Relaxed structures from a DFT study of SF6 adsorbed on bare GaN(10-10)

They can include metastable forms and reference structures, such as a clean host or a free molecule. Learned potentials proposed many of the starting structures, and made any amorphous part.

A slab (F6Ga48N48S), relaxed in r2SCAN+rVV10 with the first 48 atoms held:
103
Lattice="10.8451 0 0 -4.9375 9.0948 0 0 0 30" pbc="T T F"
N 8.517 0.959 5
N 0.464 2.475 5
N 3.256 3.991 5
N 6.048 5.507 5
N -2.005 7.022 5
N 0.787 8.538 5
Ga 1.319 0.9 5.248
Ga 4.111 2.416 5.248
Ga 6.903 3.932 5.249
Ga -1.15 5.448 5.248
Ga 1.642 6.963 5.248
Ga 4.434 8.479 5.248
Ga 6.825 0.746 5.797
Ga -1.228 2.262 5.797
Ga 1.564 3.777 5.797
Ga 4.356 5.293 5.797
Ga -3.697 6.809 5.797
Ga -0.904 8.325 5.797
N 3.105 0.939 5.881
N 5.897 2.455 5.882
N -2.155 3.97 5.882
N 0.637 5.486 5.881
N 3.429 7.002 5.881
N -4.624 8.518 5.881
N 7.118 0.207 7.729
N -0.935 1.723 7.729
N 1.857 3.238 7.729
N 4.649 4.754 7.729
N -3.404 6.27 7.729
N -0.612 7.786 7.729
Ga -0.011 0.02 7.779
Ga 2.781 1.536 7.779
Ga 5.574 3.052 7.779
Ga -2.48 4.567 7.779
Ga 0.313 6.083 7.779
Ga 3.105 7.599 7.779
N 1.699 0.199 8.649
Ga 8.215 1.515 8.622
N 4.491 1.715 8.649
Ga 0.163 3.03 8.622
N 7.283 3.232 8.65
Ga 2.955 4.546 8.622
N -0.769 4.747 8.649
Ga 5.747 6.062 8.622
N 2.023 6.262 8.649
Ga -2.306 7.577 8.622
N 4.815 7.778 8.649
Ga 0.486 9.093 8.622
Ga 1.396 0.756 10.508
N 8.518 0.957 10.48
Ga 4.188 2.273 10.508
N 0.466 2.473 10.48
Ga 6.981 3.789 10.509
N 3.258 3.989 10.48
Ga -1.072 5.304 10.509
N 6.05 5.504 10.479
Ga 1.72 6.819 10.509
N -2.004 7.02 10.48
Ga 4.512 8.335 10.509
N 0.789 8.535 10.48
Ga 6.807 0.779 11.346
Ga -1.246 2.295 11.346
Ga 1.547 3.811 11.347
Ga 4.34 5.326 11.35
Ga -3.714 6.841 11.349
Ga -0.923 8.357 11.346
N 3.091 0.964 11.401
N 5.883 2.48 11.4
N -2.17 3.997 11.402
N 0.623 5.512 11.402
N 3.415 7.027 11.4
N -4.638 8.543 11.4
N 7.13 0.181 13.241
N -0.921 1.699 13.242
N 1.871 3.214 13.245
N 4.664 4.732 13.242
N 7.453 6.245 13.242
N -0.599 7.76 13.243
Ga 2.796 1.505 13.333
Ga 5.589 3.023 13.331
Ga 8.38 4.538 13.336
Ga 0.329 6.053 13.335
Ga 3.124 7.57 13.333
Ga 5.91 9.083 13.332
Ga 5.344 0.144 13.869
Ga 8.137 1.658 13.868
Ga 0.083 3.177 13.872
Ga 2.878 4.693 13.873
Ga 5.668 6.21 13.885
Ga -2.387 7.722 13.871
N 1.697 0.201 14.131
N 4.49 1.717 14.13
N 7.282 3.229 14.133
N -0.772 4.75 14.135
N 2.022 6.266 14.134
N 4.81 7.787 14.135
F 6.303 5.491 16.208
F 4.787 3.851 16.392
F 4.268 5.912 17.024
S 5.404 4.893 17.399
F 6.555 3.888 17.736
F 6.033 5.949 18.374
F 4.528 4.314 18.561

A slab (F6Ga48N48S), relaxed in r2SCAN+rVV10 with the first 48 atoms held:
103
Lattice="10.8451 0 0 -4.9375 9.0948 0 0 0 30" pbc="T T F"
N 8.517 0.959 5
N 0.464 2.475 5
N 3.256 3.991 5
N 6.048 5.507 5
N -2.005 7.022 5
N 0.787 8.538 5
Ga 1.319 0.9 5.248
Ga 4.111 2.416 5.248
Ga 6.903 3.932 5.249
Ga -1.15 5.448 5.248
Ga 1.642 6.963 5.248
Ga 4.434 8.479 5.248
Ga 6.825 0.746 5.797
Ga -1.228 2.262 5.797
Ga 1.564 3.777 5.797
Ga 4.356 5.293 5.797
Ga -3.697 6.809 5.797
Ga -0.904 8.325 5.797
N 3.105 0.939 5.881
N 5.897 2.455 5.882
N -2.155 3.97 5.882
N 0.637 5.486 5.881
N 3.429 7.002 5.881
N -4.624 8.518 5.881
N 7.118 0.207 7.729
N -0.935 1.723 7.729
N 1.857 3.238 7.729
N 4.649 4.754 7.729
N -3.404 6.27 7.729
N -0.612 7.786 7.729
Ga -0.011 0.02 7.779
Ga 2.781 1.536 7.779
Ga 5.574 3.052 7.779
Ga -2.48 4.567 7.779
Ga 0.313 6.083 7.779
Ga 3.105 7.599 7.779
N 1.699 0.199 8.649
Ga 8.215 1.515 8.622
N 4.491 1.715 8.649
Ga 0.163 3.03 8.622
N 7.283 3.232 8.65
Ga 2.955 4.546 8.622
N -0.769 4.747 8.649
Ga 5.747 6.062 8.622
N 2.023 6.262 8.649
Ga -2.306 7.577 8.622
N 4.815 7.778 8.649
Ga 0.486 9.093 8.622
Ga 1.397 0.756 10.509
N 8.518 0.957 10.48
Ga 4.189 2.272 10.509
N 0.465 2.472 10.48
Ga 6.981 3.789 10.51
N 3.258 3.988 10.48
Ga -1.073 5.304 10.508
N 6.05 5.505 10.48
Ga 1.72 6.821 10.508
N -2.004 7.02 10.479
Ga 4.513 8.336 10.508
N 0.788 8.536 10.48
Ga 6.807 0.778 11.347
Ga -1.246 2.295 11.346
Ga 1.547 3.811 11.346
Ga 4.339 5.327 11.346
Ga -3.713 6.842 11.349
Ga -0.923 8.356 11.349
N 3.092 0.964 11.4
N 5.884 2.48 11.402
N -2.17 3.997 11.402
N 0.623 5.512 11.4
N 3.415 7.028 11.401
N -4.638 8.543 11.4
N 7.13 0.182 13.245
N 9.922 1.698 13.242
N 1.872 3.214 13.241
N 4.664 4.729 13.243
N -3.389 6.247 13.242
N -0.602 7.761 13.242
Ga 2.796 1.504 13.332
Ga 5.589 3.021 13.335
Ga -2.462 4.54 13.336
Ga 0.328 6.055 13.331
Ga 3.122 7.57 13.333
Ga -4.929 9.087 13.332
Ga 5.342 0.143 13.873
Ga 8.136 1.661 13.872
Ga 0.085 3.174 13.869
Ga 2.876 4.692 13.87
Ga 5.669 6.209 13.872
Ga -2.388 7.725 13.884
N 1.695 0.208 14.135
N 4.489 1.718 14.134
N 7.282 3.235 14.135
N -0.767 4.747 14.133
N 2.022 6.265 14.13
N 4.814 7.782 14.131
F -2.126 6.813 16.211
F 0.071 7.214 16.389
F -1.389 8.758 17.022
S -1.137 7.254 17.399
F -0.904 5.745 17.738
F -2.363 7.29 18.377
F -0.175 7.686 18.557

A slab (F6Ga48N48S), relaxed in r2SCAN+rVV10 with the first 48 atoms held:
103
Lattice="10.8451 0 0 -4.9375 9.0948 0 0 0 30" pbc="T T F"
N 8.517 0.959 5
N 0.464 2.475 5
N 3.256 3.991 5
N 6.048 5.507 5
N -2.005 7.022 5
N 0.787 8.538 5
Ga 1.319 0.9 5.248
Ga 4.111 2.416 5.248
Ga 6.903 3.932 5.249
Ga -1.15 5.448 5.248
Ga 1.642 6.963 5.248
Ga 4.434 8.479 5.248
Ga 6.825 0.746 5.797
Ga -1.228 2.262 5.797
Ga 1.564 3.777 5.797
Ga 4.356 5.293 5.797
Ga -3.697 6.809 5.797
Ga -0.904 8.325 5.797
N 3.105 0.939 5.881
N 5.897 2.455 5.882
N -2.155 3.97 5.882
N 0.637 5.486 5.881
N 3.429 7.002 5.881
N -4.624 8.518 5.881
N 7.118 0.207 7.729
N -0.935 1.723 7.729
N 1.857 3.238 7.729
N 4.649 4.754 7.729
N -3.404 6.27 7.729
N -0.612 7.786 7.729
Ga -0.011 0.02 7.779
Ga 2.781 1.536 7.779
Ga 5.574 3.052 7.779
Ga -2.48 4.567 7.779
Ga 0.313 6.083 7.779
Ga 3.105 7.599 7.779
N 1.699 0.199 8.649
Ga 8.215 1.515 8.622
N 4.491 1.715 8.649
Ga 0.163 3.03 8.622
N 7.283 3.232 8.65
Ga 2.955 4.546 8.622
N -0.769 4.747 8.649
Ga 5.747 6.062 8.622
N 2.023 6.262 8.649
Ga -2.306 7.577 8.622
N 4.815 7.778 8.649
Ga 0.486 9.093 8.622
Ga 1.397 0.756 10.508
N 8.518 0.956 10.479
Ga 4.188 2.272 10.509
N 0.466 2.473 10.48
Ga 6.98 3.789 10.508
N 3.258 3.989 10.48
Ga -1.072 5.305 10.508
N 6.049 5.504 10.478
Ga 1.72 6.82 10.509
N -2.003 7.02 10.478
Ga 4.512 8.336 10.508
N 0.788 8.535 10.48
Ga 6.806 0.779 11.346
Ga -1.246 2.295 11.345
Ga 1.547 3.811 11.346
Ga 4.34 5.327 11.348
Ga -3.714 6.841 11.346
Ga -0.923 8.357 11.348
N 3.092 0.964 11.401
N 5.883 2.481 11.401
N -2.169 3.996 11.399
N 0.622 5.512 11.401
N 3.415 7.027 11.401
N -4.638 8.543 11.399
N 7.13 0.181 13.242
N -0.922 1.697 13.239
N 1.871 3.214 13.242
N 4.665 4.731 13.246
N -3.391 6.247 13.233
N -0.601 7.76 13.246
Ga 2.795 1.504 13.333
Ga 5.59 3.023 13.335
Ga -2.464 4.539 13.328
Ga 0.328 6.053 13.335
Ga 3.123 7.57 13.333
Ga -4.932 9.085 13.331
Ga 5.342 0.144 13.872
Ga 8.137 1.659 13.868
Ga 0.083 3.175 13.868
Ga 2.876 4.693 13.872
Ga 5.671 6.211 13.876
Ga -2.39 7.722 13.877
N 1.695 0.204 14.134
N 4.489 1.718 14.132
N 7.284 3.233 14.13
N -0.772 4.747 14.13
N 2.021 6.266 14.132
N 4.813 7.784 14.134
F 6.544 5.558 16.334
F -2.327 6.627 16.334
F 8.351 4.577 17.179
S 7.619 5.929 17.449
F 6.881 7.292 17.684
F 6.72 5.244 18.535
F -2.162 6.307 18.536

A slab (F6Ga48N48S), relaxed in r2SCAN+rVV10 with the first 48 atoms held:
103
Lattice="10.8451 0 0 -4.9375 9.0948 0 0 0 30" pbc="T T F"
N 8.517 0.959 5
N 0.464 2.475 5
N 3.256 3.991 5
N 6.048 5.507 5
N -2.005 7.022 5
N 0.787 8.538 5
Ga 1.319 0.9 5.248
Ga 4.111 2.416 5.248
Ga 6.903 3.932 5.249
Ga -1.15 5.448 5.248
Ga 1.642 6.963 5.248
Ga 4.434 8.479 5.248
Ga 6.825 0.746 5.797
Ga -1.228 2.262 5.797
Ga 1.564 3.777 5.797
Ga 4.356 5.293 5.797
Ga -3.697 6.809 5.797
Ga -0.904 8.325 5.797
N 3.105 0.939 5.881
N 5.897 2.455 5.882
N -2.155 3.97 5.882
N 0.637 5.486 5.881
N 3.429 7.002 5.881
N -4.624 8.518 5.881
N 7.118 0.207 7.729
N -0.935 1.723 7.729
N 1.857 3.238 7.729
N 4.649 4.754 7.729
N -3.404 6.27 7.729
N -0.612 7.786 7.729
Ga -0.011 0.02 7.779
Ga 2.781 1.536 7.779
Ga 5.574 3.052 7.779
Ga -2.48 4.567 7.779
Ga 0.313 6.083 7.779
Ga 3.105 7.599 7.779
N 1.699 0.199 8.649
Ga 8.215 1.515 8.622
N 4.491 1.715 8.649
Ga 0.163 3.03 8.622
N 7.283 3.232 8.65
Ga 2.955 4.546 8.622
N -0.769 4.747 8.649
Ga 5.747 6.062 8.622
N 2.023 6.262 8.649
Ga -2.306 7.577 8.622
N 4.815 7.778 8.649
Ga 0.486 9.093 8.622
Ga 1.395 0.768 10.496
N 8.527 0.964 10.482
Ga 4.174 2.263 10.514
N 0.454 2.475 10.474
Ga 6.966 3.784 10.5
N 3.253 3.986 10.476
Ga -1.065 5.307 10.498
N 6.05 5.509 10.483
Ga 1.722 6.837 10.503
N -1.999 7.019 10.47
Ga 4.511 8.339 10.504
N 0.793 8.551 10.475
Ga 6.837 0.767 11.393
N 3.071 0.952 11.419
Ga -1.23 2.267 11.422
N 5.88 2.465 11.379
Ga 1.544 3.784 11.374
N 8.679 3.979 11.361
Ga 4.338 5.317 11.354
N 0.635 5.504 11.368
Ga -3.688 6.834 11.372
N 3.419 7.026 11.391
Ga -0.919 8.347 11.365
N -4.622 8.541 11.381
N 1.881 3.192 13.218
N -3.371 6.242 13.23
N -0.598 7.768 13.198
N 7.146 0.189 13.255
Ga 2.79 1.472 13.349
N -0.905 1.702 13.256
Ga 5.586 2.974 13.301
Ga 8.369 4.516 13.264
N 4.674 4.704 13.252
Ga 0.342 6.075 13.288
Ga 3.123 7.572 13.335
Ga 5.905 9.07 13.257
Ga 5.37 0.101 13.896
Ga 2.883 4.641 13.889
N -0.736 4.685 13.919
Ga 5.704 6.168 13.869
N 7.313 3.162 13.99
N 4.492 1.68 14.112
Ga 0.16 3.065 14.116
N 2.035 6.232 14.077
N 4.842 7.745 14.061
N 1.675 0.128 14.198
Ga 8.23 1.53 14.201
Ga -2.279 7.572 14.153
F -1.711 6.932 15.702
F 8.593 0.965 15.835
F 0.722 2.706 15.8
S 0.826 0.424 16.133
F -4.006 7.967 16.384
F 2.276 0.787 16.572
F 0.318 0.658 17.642

A slab (F6Ga48N48S), relaxed in r2SCAN+rVV10 with the first 48 atoms held:
103
Lattice="10.8451 0 0 -4.9375 9.0948 0 0 0 30" pbc="T T F"
N 8.517 0.959 5
N 0.464 2.475 5
N 3.256 3.991 5
N 6.048 5.507 5
N -2.005 7.022 5
N 0.787 8.538 5
Ga 1.319 0.9 5.248
Ga 4.111 2.416 5.248
Ga 6.903 3.932 5.249
Ga -1.15 5.448 5.248
Ga 1.642 6.963 5.248
Ga 4.434 8.479 5.248
Ga 6.825 0.746 5.797
Ga -1.228 2.262 5.797
Ga 1.564 3.777 5.797
Ga 4.356 5.293 5.797
Ga -3.697 6.809 5.797
Ga -0.904 8.325 5.797
N 3.105 0.939 5.881
N 5.897 2.455 5.882
N -2.155 3.97 5.882
N 0.637 5.486 5.881
N 3.429 7.002 5.881
N -4.624 8.518 5.881
N 7.118 0.207 7.729
N -0.935 1.723 7.729
N 1.857 3.238 7.729
N 4.649 4.754 7.729
N -3.404 6.27 7.729
N -0.612 7.786 7.729
Ga -0.011 0.02 7.779
Ga 2.781 1.536 7.779
Ga 5.574 3.052 7.779
Ga -2.48 4.567 7.779
Ga 0.313 6.083 7.779
Ga 3.105 7.599 7.779
N 1.699 0.199 8.649
Ga 8.215 1.515 8.622
N 4.491 1.715 8.649
Ga 0.163 3.03 8.622
N 7.283 3.232 8.65
Ga 2.955 4.546 8.622
N -0.769 4.747 8.649
Ga 5.747 6.062 8.622
N 2.023 6.262 8.649
Ga -2.306 7.577 8.622
N 4.815 7.778 8.649
Ga 0.486 9.093 8.622
Ga 1.394 0.765 10.505
N 8.522 0.965 10.479
Ga 4.191 2.279 10.509
N 0.457 2.474 10.476
Ga 6.97 3.792 10.487
N 3.254 3.99 10.482
Ga -1.078 5.309 10.489
N 6.048 5.506 10.481
Ga 1.722 6.826 10.499
N -2.005 7.021 10.479
Ga 4.506 8.341 10.507
N 0.792 8.543 10.482
Ga -3.727 6.864 11.342
Ga -0.924 8.37 11.344
Ga 6.832 0.773 11.375
N 3.094 0.973 11.39
Ga -1.222 2.259 11.406
N 5.905 2.489 11.416
Ga 1.543 3.781 11.374
N 8.677 3.974 11.391
Ga 4.332 5.331 11.357
N 0.612 5.496 11.384
N 3.407 7.029 11.398
N -4.646 8.557 11.393
N 7.135 0.202 13.239
N 1.847 3.223 13.239
Ga 8.331 4.537 13.189
N 4.664 4.728 13.247
Ga 0.395 6.104 13.237
N -3.388 6.239 13.213
N -0.591 7.757 13.239
Ga 10.839 0.005 13.34
Ga 2.789 1.516 13.329
N -0.929 1.739 13.266
Ga 5.549 3.011 13.297
Ga 3.126 7.577 13.341
Ga 5.361 0.136 13.889
Ga 2.872 4.669 13.892
Ga 5.679 6.194 13.916
Ga -2.379 7.711 13.874
N -0.776 4.741 14.019
N 1.707 0.186 14.082
Ga 8.233 1.497 14.139
N 4.491 1.707 14.103
N 2.024 6.257 14.117
N 4.822 7.773 14.106
Ga 0.186 3.002 14.206
N 7.281 3.257 14.215
F -1.12 5.32 15.331
F 6.552 5.06 15.721
F 8.28 1.21 15.897
F 0.456 2.791 15.92
S 7.366 3.628 16.017
F 6.112 2.73 16.255
F 7.228 4.083 17.619
